Relaxed structures from a DFT study of an O vacancy in a stack of monoclinic HfO2(010) between TiN(001) electrodes

They can include metastable forms and reference structures, such as a clean host or a free molecule. Learned potentials proposed many of the starting structures, and made any amorphous part.

A periodic cell (Hf56N60O111Ti60), relaxed in r2SCAN:
287
Lattice="10.59 0 0 3.6134 10.0883 0 0.1023 0.1834 29.9502" pbc="T T T"
N 9.438 0.258 0.014
Ti 7.455 0.635 0.013
Ti 8.054 4.966 0.04
N 5.96 5.324 0.003
Ti 3.897 5.85 0.038
N 12.429 6.179 0.023
Ti 6.275 7.413 0.034
N 10.713 8.684 0.019
N 6.575 9.501 0.04
Ti 3.245 1.421 0.08
Ti 9.76 2.363 0.068
Ti 5.714 3.285 0.067
Ti 12.066 4.154 0.096
Ti 12.71 8.264 0.142
Ti 8.646 9.028 0.054
Ti 4.481 9.85 0.068
Ti 9.433 0.295 2.131
N 7.393 0.696 2.08
Ti 5.34 1.1 2.065
N 3.283 1.524 2.106
Ti 1.229 1.948 2.089
N 9.759 2.386 2.11
Ti 7.707 2.803 2.063
N 5.653 3.215 2.098
Ti 3.594 3.655 2.071
N 1.533 4.055 2.126
Ti 10.077 4.498 2.105
N 8.017 4.904 2.102
Ti 5.961 5.316 2.117
N 3.905 5.739 2.112
Ti 12.426 6.145 2.144
N 10.381 6.584 2.124
Ti 8.331 7.005 2.111
N 6.279 7.407 2.105
Ti 4.23 7.817 2.081
N 12.748 8.262 2.117
Ti 10.674 8.68 2.143
N 8.636 9.095 2.127
Ti 6.595 9.503 2.126
N 4.523 9.93 2.113
N 9.443 0.27 4.218
Ti 7.392 0.702 4.224
N 5.337 1.11 4.203
Ti 3.286 1.53 4.193
N 1.223 1.948 4.199
Ti 9.752 2.377 4.205
N 7.7 2.795 4.202
Ti 5.65 3.212 4.172
N 3.592 3.628 4.21
Ti 1.53 4.055 4.212
N 10.069 4.476 4.239
Ti 8.016 4.892 4.229
N 5.96 5.307 4.226
Ti 3.909 5.725 4.239
N 12.437 6.153 4.245
N 8.328 6.991 4.247
Ti 6.271 7.401 4.238
N 4.215 7.828 4.205
Ti 12.748 8.255 4.241
N 10.693 8.68 4.25
Ti 8.643 9.086 4.239
N 6.582 9.509 4.229
Ti 4.521 9.928 4.21
Ti 10.374 6.574 4.277
Ti 9.452 0.277 6.315
N 7.392 0.696 6.338
Ti 5.336 1.125 6.323
N 3.278 1.521 6.31
Ti 1.233 1.957 6.285
N 9.754 2.368 6.313
Ti 7.68 2.795 6.331
Ti 3.592 3.606 6.328
N 1.538 4.045 6.335
N 8.005 4.881 6.348
Ti 5.95 5.281 6.342
N 3.901 5.716 6.337
N 6.268 7.394 6.33
Ti 4.219 7.814 6.318
N 12.751 8.256 6.328
N 8.637 9.1 6.339
Ti 6.589 9.505 6.343
N 4.526 9.928 6.309
N 5.638 3.204 6.364
Ti 10.066 4.465 6.389
Ti 12.435 6.144 6.363
N 10.384 6.57 6.354
Ti 8.331 6.98 6.392
Ti 10.679 8.681 6.382
Ti 7.403 0.804 8.407
N 5.333 1.11 8.444
Ti 3.259 1.533 8.384
N 1.232 1.944 8.357
Ti 9.801 2.3 8.371
N 7.679 2.789 8.446
Ti 1.56 3.994 8.387
Ti 7.932 4.777 8.403
Ti 3.913 5.704 8.398
Ti 10.427 6.545 8.38
Ti 6.195 7.369 8.375
N 4.215 7.82 8.398
Ti 12.832 8.301 8.367
Ti 8.62 9.192 8.363
Ti 4.518 9.942 8.361
N 9.47 0.266 8.47
N 3.553 3.598 8.458
N 8.353 6.975 8.541
N 10.674 8.698 8.547
N 6.578 9.474 8.528
Ti 5.577 3.158 8.595
N 10.059 4.45 8.581
N 5.942 5.278 8.554
N 12.446 6.175 8.554
O 3.2 1.342 10.437
O 7.721 0.651 10.541
O 9.936 2.262 10.477
O 3.862 5.647 10.505
O 6.383 7.333 10.494
O 4.517 9.899 10.452
O 5.231 3.342 10.616
O 12.109 4.247 10.599
O 7.98 4.93 10.591
O 12.655 8.359 10.558
O 10.447 6.585 10.684
Hf 8.338 6.913 10.682
O 8.585 8.996 10.715
Hf 10.652 8.961 10.7
Hf 10.013 4.164 10.764
Hf 6.424 9.503 10.754
Hf 12.636 6.313 10.857
Hf 9.707 0.338 11.147
Hf 5.734 5.221 11.252
Hf 3.223 3.063 11.363
O 5.325 6.639 12.622
O 1.69 2.709 12.723
O 9.708 4.188 12.802
O 4.137 4.261 12.83
O 10.992 8.994 12.788
O 6.287 9.328 12.821
O 9.332 1.371 12.918
O 4.182 1.697 12.882
O 6.767 4.242 12.886
O 12.587 6.152 12.857
O 8.526 6.8 12.851
O 3.348 9.085 12.854
Hf 4.817 8.033 13.782
Hf 10.725 2.705 13.852
Hf 5.442 2.997 13.865
Hf 9.906 7.8 13.982
Hf 8.234 5.002 14.116
Hf 3.749 0.257 14.249
Hf 2.881 5.139 14.298
Hf 12.702 9.933 14.279
O 5.569 1.157 14.873
O 9.975 6.094 14.931
O 10.76 1.008 14.98
O 4.473 6.231 15.011
O 8.592 8.813 15.149
O 1.488 3.773 15.245
O 5.984 8.839 15.349
O 4.197 3.688 15.392
O 6.82 3.737 15.354
O 9.421 3.686 15.368
O 11.252 8.709 15.374
O 3.321 8.693 15.47
O 7.281 6.222 15.582
O 8.174 1.109 15.715
O 2.818 1.212 15.688
O 12.563 6.167 15.815
Hf 6.46 0.113 16.384
Hf 10.87 5.079 16.435
Hf 5.575 5.163 16.372
Hf 4.72 10.127 16.473
Hf 8.155 2.846 16.84
Hf 7.312 7.881 16.805
Hf 2.861 2.881 16.877
Hf 12.615 7.868 16.914
O 1.132 1.815 17.518
O 6.421 1.799 17.511
O 10.862 6.82 17.546
O 5.622 6.862 17.512
O 8.743 9.26 17.779
O 9.582 4.218 17.896
O 4.296 4.259 17.885
O 1.645 4.24 17.97
O 6.933 4.247 17.98
O 3.457 9.284 17.95
O 6.12 9.291 17.963
O 11.387 9.291 17.98
O 3.784 1.809 18.329
O 8.229 6.822 18.303
O 9.042 1.794 18.368
O 2.944 6.832 18.388
Hf 10.792 2.848 19.028
Hf 5.53 2.871 19.01
Hf 4.688 7.882 19.035
Hf 9.944 7.891 18.987
Hf 7.384 10.154 19.431
Hf 2.943 5.085 19.457
Hf 8.225 5.079 19.45
Hf 12.663 10.151 19.456
O 5.529 1.119 20.099
O 10.801 1.107 20.086
O 4.674 6.138 20.108
O 9.948 6.161 20.123
O 1.502 3.708 20.477
O 6.822 3.673 20.517
O 5.95 8.776 20.458
O 8.596 8.773 20.529
O 11.238 8.758 20.465
O 4.164 3.705 20.581
O 9.435 3.698 20.58
O 3.311 8.756 20.568
O 2.855 1.114 20.914
O 12.616 6.13 20.945
O 7.276 6.157 20.874
O 8.195 1.105 21.026
Hf 5.604 5.097 21.61
Hf 10.86 5.106 21.603
Hf 4.723 10.187 21.585
Hf 10.032 10.166 21.609
Hf 7.327 7.862 22.007
Hf 12.607 7.862 21.998
Hf 2.864 2.812 22.051
Hf 8.186 2.805 22.154
O 1.069 1.818 22.699
O 5.575 6.848 22.696
O 10.922 6.78 22.774
O 6.456 1.748 22.858
O 11.419 9.247 23.019
O 1.72 4.204 23.132
O 6.922 4.214 23.132
O 9.587 4.221 23.054
O 4.298 4.25 23.106
O 3.428 9.349 23.061
O 6.129 9.3 23.066
O 8.735 9.325 23.071
O 8.268 6.781 23.39
O 3.744 1.803 23.578
O 2.955 6.946 23.583
O 9.119 1.767 23.878
Hf 9.958 7.967 24.229
Hf 4.735 8.079 24.157
Hf 5.432 2.864 24.303
Hf 10.878 2.99 24.275
Hf 3.011 5.201 24.525
Hf 8.199 5.119 24.594
Hf 12.607 9.907 24.599
Hf 7.368 10.036 24.642
O 11.896 4.852 25.49
O 4.769 6.533 25.489
O 8.417 8.565 25.493
O 11.121 9.021 25.47
O 5.133 1.269 25.603
O 6.87 3.809 25.649
O 9.625 6.33 25.576
O 5.831 9.094 25.61
O 1.108 1.904 25.673
O 9.411 3.772 25.704
O 4.183 4.009 25.746
O 3.308 8.799 25.7
Hf 6.023 5.427 26.823
Hf 10.565 4.941 27.038
Hf 8.501 7.357 27.174
Hf 4.589 8.16 27.235
Hf 7.984 3.063 27.484
O 7.392 1.173 27.634
Hf 5.38 1.069 27.658
Hf 1.239 1.865 27.662
O 8.109 5.163 27.737
O 6.441 7.347 27.702
O 3.355 1.866 27.797
Hf 3.671 3.973 27.828
O 4.094 6.011 27.825
O 9.969 2.79 27.89
O 5.766 3.436 27.873
O 1.651 4.068 27.898
O 10.375 6.723 27.913
O 8.681 9.257 27.939
O 4.563 10.033 27.919
N 4.294 8.026 29.738
N 5.435 1.287 29.831
N 7.831 3.006 29.764
N 1.328 2.098 29.89
N 3.694 3.841 29.908
N 10.177 4.69 29.928
Ti 10.511 6.797 29.933
N 8.425 7.19 29.878

A periodic cell (Hf56N60O111Ti60), relaxed in r2SCAN:
287
Lattice="10.59 0 0 3.6134 10.0883 0 0.1023 0.1834 29.9502" pbc="T T T"
N 9.47 0.275 0.042
Ti 7.487 0.73 0.015
Ti 5.743 3.227 0.043
Ti 3.912 5.779 0.05
N 12.457 6.136 0.037
Ti 10.427 6.553 0.028
Ti 6.285 7.411 -0.002
Ti 8.635 9.06 0.028
N 6.612 9.484 0.022
Ti 3.259 1.43 0.063
Ti 1.482 4.115 0.077
Ti 12.828 8.195 0.057
Ti 4.527 9.861 0.053
Ti 9.451 0.264 2.116
N 7.413 0.685 2.091
Ti 5.352 1.093 2.076
N 3.291 1.511 2.095
Ti 1.233 1.927 2.093
N 9.773 2.376 2.08
Ti 7.729 2.79 2.12
N 5.667 3.202 2.089
Ti 3.598 3.631 2.082
N 1.542 4.041 2.116
Ti 10.083 4.49 2.095
N 8.034 4.892 2.085
Ti 5.991 5.292 2.102
N 3.927 5.719 2.112
Ti 12.448 6.146 2.139
N 10.395 6.569 2.119
Ti 8.346 6.996 2.104
N 6.295 7.393 2.092
Ti 4.234 7.812 2.094
N 12.768 8.249 2.128
Ti 10.728 8.654 2.07
N 8.662 9.081 2.109
Ti 6.61 9.494 2.118
N 4.542 9.917 2.108
N 9.459 0.261 4.212
Ti 7.409 0.673 4.221
N 5.35 1.099 4.203
Ti 3.296 1.516 4.186
N 1.235 1.938 4.191
Ti 9.767 2.367 4.222
N 7.714 2.783 4.217
Ti 5.658 3.205 4.181
N 3.606 3.614 4.205
Ti 1.542 4.039 4.213
N 10.081 4.463 4.231
Ti 8.029 4.887 4.233
N 5.974 5.293 4.22
Ti 3.927 5.709 4.226
N 12.452 6.14 4.239
N 8.342 6.98 4.234
Ti 6.29 7.388 4.231
N 4.231 7.816 4.206
Ti 12.757 8.25 4.249
N 10.708 8.669 4.229
Ti 8.661 9.075 4.235
N 6.598 9.498 4.222
Ti 4.537 9.92 4.202
Ti 10.388 6.57 4.259
Ti 9.466 0.263 6.313
N 7.404 0.684 6.339
Ti 5.348 1.112 6.311
N 3.291 1.51 6.306
Ti 1.243 1.948 6.276
N 9.766 2.358 6.317
Ti 7.691 2.784 6.315
Ti 3.602 3.596 6.318
N 1.55 4.037 6.33
N 8.017 4.872 6.348
Ti 5.962 5.275 6.341
N 3.912 5.707 6.332
N 10.396 6.562 6.345
N 6.282 7.384 6.327
Ti 4.231 7.804 6.309
N 12.762 8.247 6.329
N 8.651 9.089 6.331
Ti 6.6 9.496 6.339
N 4.539 9.918 6.308
N 5.648 3.195 6.365
Ti 10.081 4.458 6.384
Ti 12.446 6.137 6.355
Ti 8.348 6.972 6.375
Ti 10.69 8.67 6.389
Ti 7.412 0.796 8.408
N 5.345 1.101 8.437
Ti 3.265 1.526 8.381
N 1.244 1.936 8.355
Ti 9.816 2.29 8.365
N 7.688 2.782 8.439
N 3.565 3.592 8.446
Ti 1.573 3.989 8.38
Ti 7.944 4.769 8.402
Ti 3.922 5.698 8.396
Ti 10.436 6.542 8.374
Ti 6.204 7.362 8.369
N 4.227 7.813 8.389
Ti 12.838 8.293 8.361
Ti 8.634 9.179 8.355
Ti 4.527 9.936 8.36
N 9.48 0.26 8.466
N 5.951 5.27 8.544
N 12.454 6.168 8.549
N 8.364 6.965 8.536
N 10.685 8.691 8.544
N 6.587 9.466 8.521
Ti 5.583 3.153 8.6
N 10.069 4.442 8.577
O 3.217 1.328 10.43
O 4.524 9.894 10.448
O 7.729 0.644 10.535
O 9.943 2.258 10.47
O 3.871 5.667 10.489
O 6.393 7.323 10.489
O 5.225 3.347 10.61
O 1.532 4.243 10.598
O 7.991 4.924 10.582
O 12.662 8.355 10.557
O 10.452 6.578 10.673
Hf 8.346 6.904 10.692
O 8.592 8.987 10.7
Hf 10.659 8.954 10.702
Hf 10.024 4.157 10.768
Hf 6.429 9.493 10.755
Hf 12.643 6.309 10.857
Hf 9.714 0.337 11.154
Hf 5.727 5.226 11.259
Hf 3.216 3.038 11.381
O 5.308 6.652 12.615
O 1.664 2.671 12.703
O 9.701 4.196 12.796
O 4.121 4.268 12.826
O 8.52 6.811 12.844
O 10.981 8.993 12.782
O 6.288 9.333 12.815
O 9.318 1.379 12.915
O 4.174 1.707 12.882
O 6.756 4.254 12.884
O 12.583 6.161 12.852
O 3.341 9.101 12.855
Hf 4.806 8.045 13.785
Hf 10.714 2.713 13.856
Hf 5.43 3.013 13.874
Hf 9.892 7.817 13.991
Hf 8.223 5.012 14.124
Hf 3.734 0.268 14.256
Hf 2.875 5.164 14.306
Hf 12.69 9.95 14.287
O 5.553 1.171 14.876
O 9.964 6.105 14.923
O 10.742 1.021 14.981
O 4.465 6.253 15.009
O 1.476 3.794 15.228
O 8.575 8.828 15.15
O 6.809 3.754 15.35
O 5.97 8.86 15.343
O 4.186 3.71 15.392
O 9.407 3.698 15.364
O 11.234 8.729 15.376
O 3.306 8.707 15.471
O 7.27 6.24 15.578
O 8.161 1.125 15.715
O 2.802 1.232 15.682
O 12.551 6.189 15.815
Hf 6.445 0.133 16.394
Hf 10.857 5.097 16.439
Hf 5.567 5.182 16.381
Hf 4.704 10.142 16.48
Hf 8.143 2.861 16.846
Hf 7.298 7.901 16.81
Hf 2.846 2.899 16.879
Hf 12.597 7.887 16.923
O 1.113 1.837 17.506
O 6.406 1.821 17.51
O 10.84 6.842 17.543
O 5.604 6.884 17.513
O 8.727 9.282 17.776
O 9.563 4.235 17.885
O 4.278 4.284 17.885
O 1.63 4.261 17.961
O 6.916 4.273 17.962
O 3.439 9.301 17.952
O 6.103 9.314 17.957
O 11.368 9.306 17.998
O 3.766 1.829 18.323
O 8.213 6.846 18.3
O 9.023 1.805 18.368
O 2.921 6.854 18.393
Hf 5.51 2.898 19.013
Hf 10.772 2.863 19.026
Hf 4.667 7.905 19.046
Hf 9.926 7.916 19.001
Hf 8.197 5.103 19.448
Hf 7.362 10.177 19.434
Hf 2.925 5.109 19.465
Hf 12.649 10.165 19.476
O 5.512 1.141 20.099
O 10.791 1.119 20.073
O 4.652 6.165 20.111
O 9.926 6.183 20.117
O 1.481 3.741 20.462
O 6.801 3.702 20.485
O 9.415 3.712 20.546
O 5.933 8.801 20.452
O 8.573 8.797 20.521
O 11.215 8.777 20.503
O 4.146 3.727 20.58
O 3.291 8.775 20.591
O 2.844 1.143 20.91
O 7.251 6.188 20.869
O 8.18 1.109 21.037
O 12.61 6.159 20.961
Hf 1.102 0.138 21.605
Hf 5.58 5.123 21.623
Hf 10.833 5.116 21.589
Hf 10.005 10.207 21.621
Hf 7.299 7.893 22.006
Hf 12.587 7.873 22.029
Hf 2.836 2.84 22.058
Hf 8.177 2.836 22.144
O 1.045 1.869 22.668
O 5.569 6.86 22.738
O 10.893 6.798 22.769
O 6.427 1.78 22.854
O 9.555 4.259 23.001
O 6.115 9.325 23.046
O 6.916 4.228 23.059
O 1.686 4.253 23.115
O 4.253 4.312 23.113
O 8.722 9.332 23.06
O 11.374 9.253 23.125
O 3.412 9.385 23.082
O 8.263 6.819 23.394
O 3.707 1.834 23.576
O 2.912 6.994 23.642
O 9.104 1.79 23.826
Hf 9.899 7.931 24.219
Hf 4.742 8.087 24.236
Hf 5.394 2.951 24.293
Hf 10.846 3.096 24.303
Hf 12.657 9.987 24.542
Hf 8.113 5.14 24.619
Hf 2.884 5.21 24.561
Hf 7.353 10.09 24.626
O 6.564 4.14 25.512
O 11.761 4.791 25.5
O 8.435 8.632 25.495
O 5.193 1.317 25.6
O 1.028 1.856 25.616
O 9.365 3.826 25.573
O 9.56 6.365 25.605
O 4.707 6.6 25.635
O 11.2 8.925 25.626
O 5.856 9.165 25.567
O 3.924 3.906 25.715
O 3.308 8.92 25.704
Hf 10.29 4.774 27.126
Hf 6.137 5.401 27.058
Hf 8.369 7.35 27.114
Hf 4.377 8.091 27.329
Hf 5.494 1.279 27.634
Hf 1.184 1.827 27.585
Hf 11.161 8.829 27.697
O 7.437 0.769 27.819
O 3.342 1.821 27.814
Hf 3.578 3.927 27.761
O 8.176 5.279 27.78
O 6.378 7.435 27.792
O 10.025 2.771 27.895
O 5.646 3.378 27.877
O 1.587 4.086 27.903
O 4.143 5.894 27.906
O 10.411 6.864 27.862
O 8.943 9.271 27.912
O 4.607 9.997 27.952
N 5.453 1.288 29.844
N 4.336 7.988 29.796
N 1.337 2.082 29.894
Ti 9.828 2.578 29.895
N 7.825 2.986 29.946
N 3.685 3.816 29.907
N 10.181 4.69 29.874
Ti 8.156 5.079 29.919
N 6.089 5.476 29.91
N 8.45 7.193 29.906
N 10.863 8.852 29.899

A periodic cell (Hf56N60O111Ti60), relaxed in r2SCAN:
287
Lattice="10.59 0 0 3.6134 10.0883 0 0.1023 0.1834 29.9502" pbc="T T T"
N 9.412 0.25 0.033
Ti 7.383 0.638 0.04
Ti 3.273 1.379 0.034
N 5.94 5.305 0.031
Ti 3.879 5.776 0.014
N 12.405 6.159 0.018
Ti 10.39 6.597 0
Ti 6.258 7.404 0.033
N 10.699 8.674 0.01
Ti 8.63 9.096 0.045
N 6.557 9.469 0.016
Ti 9.737 2.351 0.073
Ti 5.646 3.187 0.062
Ti 12.054 4.138 0.07
Ti 8.012 4.952 0.072
Ti 12.685 8.247 0.139
Ti 4.475 9.835 0.064
Ti 9.424 0.276 2.133
N 7.372 0.679 2.097
Ti 5.315 1.086 2.114
N 3.259 1.503 2.075
Ti 1.197 1.921 2.074
N 9.737 2.37 2.11
Ti 7.686 2.792 2.058
N 5.626 3.196 2.104
Ti 3.57 3.622 2.056
N 1.512 4.034 2.111
Ti 10.057 4.482 2.108
N 7.994 4.89 2.117
Ti 5.937 5.305 2.12
N 3.882 5.715 2.099
Ti 12.409 6.127 2.136
N 10.361 6.57 2.125
Ti 8.306 6.983 2.115
N 6.259 7.389 2.106
Ti 4.21 7.8 2.07
N 12.728 8.243 2.113
Ti 10.654 8.668 2.14
N 8.615 9.081 2.129
Ti 6.573 9.486 2.118
N 4.505 9.91 2.108
N 9.426 0.255 4.217
Ti 7.376 0.684 4.233
N 5.316 1.098 4.217
Ti 3.261 1.518 4.191
N 1.206 1.933 4.187
Ti 9.736 2.361 4.206
N 7.682 2.781 4.208
Ti 5.627 3.201 4.189
N 3.572 3.61 4.206
Ti 1.516 4.04 4.204
N 10.051 4.462 4.239
Ti 7.998 4.878 4.232
N 5.94 5.292 4.227
Ti 3.888 5.705 4.233
N 12.42 6.138 4.242
N 8.309 6.98 4.247
Ti 6.252 7.389 4.244
N 4.197 7.811 4.2
Ti 12.728 8.239 4.238
Ti 8.627 9.07 4.242
N 6.563 9.496 4.227
Ti 4.503 9.911 4.205
Ti 10.36 6.565 4.271
N 10.674 8.667 4.253
Ti 9.44 0.265 6.312
N 7.378 0.685 6.342
Ti 5.32 1.114 6.315
N 3.261 1.511 6.307
Ti 1.217 1.945 6.282
N 9.739 2.356 6.313
Ti 7.668 2.787 6.338
Ti 3.572 3.596 6.333
N 1.522 4.033 6.329
Ti 5.933 5.273 6.34
N 3.885 5.705 6.335
N 6.252 7.383 6.331
Ti 4.203 7.803 6.317
N 12.736 8.244 6.327
N 8.623 9.088 6.342
N 4.51 9.916 6.306
N 5.621 3.195 6.369
Ti 10.052 4.454 6.387
N 7.99 4.871 6.35
Ti 12.42 6.131 6.364
N 10.369 6.559 6.352
Ti 8.317 6.967 6.391
Ti 10.665 8.669 6.39
Ti 6.571 9.495 6.351
Ti 7.39 0.797 8.408
N 5.32 1.102 8.447
Ti 3.245 1.524 8.384
N 1.218 1.935 8.353
Ti 9.788 2.29 8.369
Ti 1.546 3.987 8.385
Ti 7.919 4.77 8.404
Ti 3.897 5.694 8.397
Ti 10.417 6.538 8.38
Ti 6.18 7.361 8.375
N 4.202 7.809 8.399
Ti 12.819 8.293 8.366
Ti 8.609 9.192 8.366
Ti 4.505 9.934 8.361
N 9.457 0.258 8.471
N 7.668 2.782 8.451
N 3.539 3.589 8.465
N 8.341 6.969 8.541
N 10.664 8.691 8.549
N 6.565 9.467 8.531
Ti 5.567 3.149 8.584
N 10.045 4.443 8.578
N 5.929 5.272 8.559
N 12.434 6.167 8.556
O 3.186 1.348 10.443
O 7.712 0.65 10.543
O 9.928 2.26 10.476
O 3.845 5.62 10.509
O 6.374 7.327 10.496
O 4.507 9.893 10.455
O 5.236 3.342 10.623
O 12.096 4.243 10.598
O 7.971 4.93 10.593
O 12.648 8.355 10.562
O 10.44 6.578 10.687
Hf 8.332 6.914 10.674
O 8.578 8.995 10.72
Hf 10.645 8.96 10.696
Hf 6.419 9.505 10.745
Hf 10.002 4.163 10.754
Hf 12.623 6.309 10.852
Hf 9.699 0.34 11.144
Hf 5.73 5.228 11.244
Hf 3.229 3.08 11.344
O 5.298 6.651 12.611
O 1.707 2.718 12.727
O 9.711 4.198 12.801
O 4.139 4.269 12.835
O 10.999 9.009 12.791
O 6.295 9.338 12.823
O 9.342 1.382 12.92
O 4.201 1.708 12.88
O 6.77 4.27 12.889
O 12.58 6.157 12.858
O 8.532 6.813 12.859
O 3.348 9.091 12.862
Hf 10.74 2.721 13.846
Hf 4.829 8.052 13.777
Hf 5.451 3.016 13.859
Hf 9.914 7.819 13.98
Hf 8.249 5.02 14.11
Hf 3.76 0.277 14.243
Hf 2.897 5.162 14.292
Hf 12.715 9.95 14.28
O 5.581 1.179 14.88
O 9.992 6.115 14.932
O 10.775 1.027 14.98
O 4.489 6.255 15.015
O 1.508 3.797 15.247
O 8.605 8.836 15.153
O 4.218 3.711 15.397
O 9.442 3.706 15.371
O 6.838 3.758 15.353
O 11.263 8.731 15.382
O 5.998 8.859 15.354
O 3.337 8.72 15.484
O 7.299 6.245 15.588
O 8.191 1.13 15.72
O 2.835 1.235 15.689
O 12.582 6.193 15.82
Hf 6.475 0.139 16.381
Hf 10.889 5.105 16.431
Hf 5.595 5.188 16.367
Hf 4.739 10.151 16.469
Hf 8.175 2.869 16.836
Hf 7.332 7.911 16.8
Hf 2.879 2.911 16.871
Hf 12.632 7.892 16.916
O 1.151 1.842 17.514
O 6.44 1.827 17.512
O 5.644 6.888 17.519
O 10.88 6.846 17.552
O 8.766 9.291 17.786
O 9.603 4.246 17.895
O 4.315 4.29 17.889
O 1.666 4.269 17.974
O 6.956 4.276 17.972
O 3.484 9.314 17.968
O 6.144 9.321 17.963
O 11.412 9.316 17.999
O 3.8 1.839 18.334
O 8.253 6.861 18.31
O 9.069 1.817 18.371
O 2.969 6.869 18.396
Hf 5.548 2.899 19.003
Hf 10.817 2.871 19.017
Hf 4.717 7.915 19.031
Hf 9.978 7.927 18.995
Hf 8.251 5.117 19.43
Hf 7.417 10.184 19.425
Hf 2.963 5.123 19.461
Hf 12.698 10.175 19.465
O 5.561 1.141 20.092
O 10.837 1.139 20.096
O 4.7 6.176 20.113
O 9.973 6.199 20.125
O 1.53 3.734 20.473
O 6.833 3.725 20.495
O 5.988 8.804 20.454
O 8.633 8.807 20.539
O 11.277 8.787 20.497
O 4.183 3.738 20.585
O 9.461 3.736 20.565
O 3.35 8.8 20.625
O 2.897 1.139 20.936
O 7.315 6.183 20.887
O 12.64 6.182 20.948
O 8.211 1.142 21.01
Hf 1.153 0.132 21.596
Hf 5.621 5.134 21.6
Hf 10.9 5.128 21.582
Hf 10.08 10.212 21.617
Hf 7.363 7.894 21.986
Hf 2.881 2.846 22.056
Hf 8.191 2.867 22.106
Hf 12.644 7.912 22.05
O 1.1 1.846 22.718
O 5.624 6.872 22.707
O 6.409 1.83 22.786
O 10.953 6.81 22.78
O 9.62 4.272 23.039
O 6.185 9.322 23.041
O 1.734 4.252 23.082
O 4.31 4.287 23.1
O 6.946 4.276 23.13
O 11.489 9.285 23.126
O 3.51 9.402 23.146
O 8.792 9.355 23.087
O 8.332 6.883 23.429
O 2.982 6.937 23.599
O 9.065 1.845 23.708
O 3.685 1.867 23.681
Hf 10.019 7.971 24.182
Hf 4.799 8.055 24.21
Hf 5.483 2.947 24.29
Hf 10.808 3.02 24.265
Hf 2.998 5.166 24.517
Hf 8.203 5.171 24.615
Hf 7.389 10.077 24.586
Hf 12.916 10.118 24.692
O 5.317 1.266 25.5
O 11.876 4.55 25.465
O 4.774 6.485 25.489
O 10.873 1.469 25.603
O 6.839 3.878 25.635
O 9.704 6.378 25.561
O 8.616 8.713 25.589
O 5.921 9.119 25.562
O 11.203 9.262 25.556
O 9.375 3.829 25.653
O 4.168 3.97 25.71
O 3.34 8.704 25.741
Hf 5.983 5.433 26.849
Hf 9.862 10.14 26.752
Hf 10.533 4.885 27.071
Hf 8.461 7.258 27.228
Hf 4.497 8.059 27.369
Hf 1.08 1.787 27.609
O 3.091 1.835 27.593
Hf 7.86 3.085 27.636
O 7.624 1.105 27.655
O 8.111 5.175 27.748
O 6.395 7.339 27.731
Hf 3.659 3.748 27.778
O 4.08 5.913 27.828
O 9.909 2.902 27.897
O 5.776 3.561 27.901
O 1.629 4.097 27.903
O 10.366 6.702 27.915
O 4.493 9.97 27.925
O 8.742 9.146 27.993
N 4.266 7.986 29.709
N 1.282 2.055 29.824
N 7.798 2.991 29.786
N 5.421 1.269 29.922
N 3.661 3.781 29.879
N 10.15 4.685 29.946
N 8.402 7.174 29.889
